Relaxed structures from a DFT study of the aqueous cleavage of the Si-Cl bond of Si(SiH3)3-Cl (a cluster model of silicon after a halogen's etch) by water (helped by H3PO4); 3 further explicit waters

They can include metastable forms and fragments. Learned potentials proposed many of the starting structures.

The reactants' complex (1 Cl, 20 H, 8 O, 1 P and 4 Si atoms, singlet), relaxed in B3LYP-D4 in a continuum of water:
34
pbc="F F F"
Si 1.62 -1.526 -3.081
Si -0.559 -0.665 -2.891
Si -0.498 1.64 -2.421
Si -2.133 -1.893 -1.646
Cl -1.295 -0.753 -4.911
O -1.229 1.149 1.207
O 1.334 -2.956 0.097
P 0.958 -1.761 0.876
O 2.222 -0.966 1.362
O 0.11 -2.152 2.147
O 0.079 -0.768 0.016
O 1.78 1.047 2.902
O -0.703 -0.095 3.553
O 0.684 3.076 1.32
H 2.496 -1.048 -1.985
H 1.617 -3.01 -3.119
H 2.164 -1.026 -4.372
H -1.802 2.108 -1.882
H 0.572 1.955 -1.441
H -0.216 2.37 -3.685
H -2.766 -1.043 -0.607
H -3.199 -2.35 -2.579
H -1.527 -3.089 -1.014
H -2.057 1.408 0.775
H 0.538 3.955 1.705
H -1.351 -0.192 4.267
H 1.475 1.809 2.36
H -0.211 -1.398 2.739
H -0.646 1.949 1.214
H 0.971 0.74 3.364
H -1.137 0.419 2.831
H 2.056 -0.144 1.956
H 1.073 3.239 0.445
H -0.421 -0.032 0.498

The products' complex (1 Cl, 20 H, 8 O, 1 P and 4 Si atoms, singlet), relaxed in B3LYP-D4 in a continuum of water:
34
pbc="F F F"
Si -2.808 1.295 -2.433
Si -0.519 0.944 -2.023
Si 0.76 2.444 -3.305
Si 0.029 -1.256 -2.661
Cl -2.523 1.66 1.395
O -0.489 0.998 3.641
O 1.561 -0.089 0.947
P 1.079 -1.423 1.576
O 0.581 -1.175 3.017
O 2.259 -2.413 1.621
O 0.014 -2.105 0.702
O -2.371 -1.377 0.715
O 4.271 -1.858 3.069
O -0.139 1.212 -0.396
H -3.649 0.297 -1.724
H -3.01 1.123 -3.898
H -3.242 2.664 -2.054
H 0.439 3.852 -2.946
H 0.466 2.24 -4.748
H 2.214 2.222 -3.081
H 0.026 -1.291 -4.15
H -0.96 -2.249 -2.172
H 1.384 -1.637 -2.186
H -1.147 1.254 2.946
H 0.878 0.453 0.392
H 4.575 -0.947 2.919
H -2.467 -0.415 0.931
H 3.068 -2.169 2.217
H 0.16 1.72 3.659
H -2.748 -1.478 -0.174
H 4.048 -1.895 4.014
H 0.144 -0.248 3.257
H -0.899 1.414 0.219
H -0.987 -1.764 0.714

An intermediate (1 Cl, 20 H, 8 O, 1 P and 4 Si atoms, singlet), relaxed in B3LYP-D4 in a continuum of water:
34
pbc="F F F"
Si -0.071 0.133 -3.233
Si -0.218 1.186 -1.151
Si 1.472 2.715 -0.617
Si -2.38 1.748 -0.471
Cl -0.789 3.262 -2.839
O 2.717 -2.586 -2.351
O 2.507 -0.967 -0.414
P 1.28 -0.985 0.525
O 0.856 -2.46 0.705
O 1.757 -0.357 1.85
O 0.096 -0.186 -0.035
O -2.052 -0.475 2.981
O 0.164 1.108 3.09
O -1.181 -2.922 2.103
H -1.35 0.222 -3.982
H 0.223 -1.323 -3.06
H 1.02 0.702 -4.063
H 2.334 2.997 -1.792
H 2.357 2.176 0.456
H 0.9 3.987 -0.11
H -2.437 3.124 0.084
H -2.857 0.827 0.605
H -3.353 1.629 -1.586
H 1.893 -2.597 -2.867
H -0.018 1.928 2.602
H -1.893 -3.316 1.575
H 2.555 -1.643 -1.197
H -0.004 -2.652 1.276
H -2.63 -0.095 2.296
H -0.688 0.603 3.092
H -2.597 -0.506 3.784
H 1.089 0.284 2.36
H -1.54 -2.059 2.432
H 2.84 -3.502 -2.05

An intermediate (1 Cl, 20 H, 8 O, 1 P and 4 Si atoms, singlet), relaxed in B3LYP-D4 in a continuum of water:
34
pbc="F F F"
Si -1.553 1.102 1.09
Si -2.319 -0.386 -0.548
Si -1.862 0.023 -2.804
Si -4.136 -1.742 0.021
Cl -4.094 1.4 -0.901
O 2.38 2.767 0.95
O 1.38 -1.499 -1.341
P 2.122 -0.499 -0.523
O 3.587 -0.309 -1.019
O 2.264 -0.901 0.995
O 1.37 0.879 -0.588
O 0.155 -2.206 2.023
O 4.787 1.697 0.04
O -1.008 -1.795 -0.351
H -0.392 0.578 1.859
H -1.161 2.399 0.483
H -2.648 1.349 2.064
H -0.79 -0.865 -3.335
H -3.082 -0.208 -3.618
H -1.42 1.43 -2.984
H -3.702 -3.11 0.423
H -5.059 -1.881 -1.136
H -4.888 -1.152 1.159
H 4.027 2.211 0.398
H 2.112 3.674 0.731
H -0.123 -1.699 -0.836
H 4.106 0.487 -0.624
H 2.184 2.661 1.896
H -0.245 -1.793 2.806
H 0.358 -3.12 2.282
H 1.711 1.61 0.012
H 5.21 2.28 -0.611
H -0.738 -2.033 0.579
H 1.471 -1.351 1.407
